Relaxed point defects in Sc2Si2O7 (C2/m)

Each is one defect in a periodic cell, named by the atoms that it adds and removes. Nearby atoms may have rearranged, and its site needn't be the most stable one. Unless it was free, the lattice is the bulk crystal's, which may come from another functional.

One interstitial He atom (HeO42Sc12Si12), relaxed in r2SCAN with the lattice free:
67
Lattice="-0.0126 0.0002 -9.3714 -0.019 -8.524 -14.057 -9.5595 4.2627 -20.912" pbc="T T T"
Si -8.159 -4.24 -36.544
O -8.052 -2.903 -35.611
Sc -9.572 -1.614 -34.975
O -7.884 -1.326 -33.587
O -7.069 -4.254 -33.096
Si -8.153 -4.271 -31.88
O -8.9 0.003 -31.44
O -8.095 -2.934 -30.944
O -5.712 -4.252 -30.718
Sc -6.413 -2.641 -29.561
O -7.91 -1.352 -28.901
O -7.885 1.327 -28.92
Sc -3.218 -6.906 -28.836
O -7.079 -4.268 -28.403
O -4.702 -5.594 -28.191
Si -7.813 -0.008 -27.981
O -9.565 4.217 -27.958
Si -4.636 -4.257 -27.256
O -6.394 -0.024 -27.219
O -8.894 0 -26.763
O -8.039 2.909 -26.275
O -5.722 -4.263 -26.042
Sc -9.551 1.631 -25.61
O -4.877 -1.345 -25.531
Sc -6.378 -2.643 -24.87
Sc -3.212 -6.905 -24.16
O -7.91 1.361 -24.226
O -4.752 -5.647 -23.503
O -4.664 -2.968 -23.505
Si -7.816 0.021 -23.297
O -1.509 -7.197 -22.79
Si -4.628 -4.313 -22.573
O -6.386 0.084 -22.561
O -3.205 -4.449 -21.819
He -3.207 -2.16 -21.815
Si -4.982 0.034 -21.778
O -8.093 2.936 -21.568
Si -1.787 -4.315 -21.056
O -4.86 1.387 -20.877
O -4.988 -1.264 -20.793
Sc -6.39 2.642 -20.203
O -1.669 -5.647 -20.125
Sc -3.218 -1.616 -19.453
O -4.71 -2.919 -18.818
Sc -0.03 -5.884 -18.737
O -3.878 0.008 -18.306
O -1.558 -7.134 -18.059
O -0.705 -4.257 -17.585
O -3.206 -4.237 -17.121
Si -4.962 -0.003 -17.089
O -0.03 -8.422 -16.364
Si -1.785 -4.256 -16.365
O -4.895 1.33 -16.151
O -2.521 0.008 -15.947
Sc -6.377 2.646 -15.504
O -1.713 -5.593 -15.431
O -1.7 -2.917 -15.433
Sc -3.188 -1.612 -14.801
O -3.873 -0.025 -13.617
O -1.413 -1.257 -13.458
O -0.695 -4.258 -12.905
Si -1.423 0.039 -12.47
O -2.524 -0.025 -11.264
O -1.737 -2.971 -10.751
Sc -0.026 -2.652 -9.379
O -1.53 -1.351 -8.725
Si -1.429 -0.008 -7.797
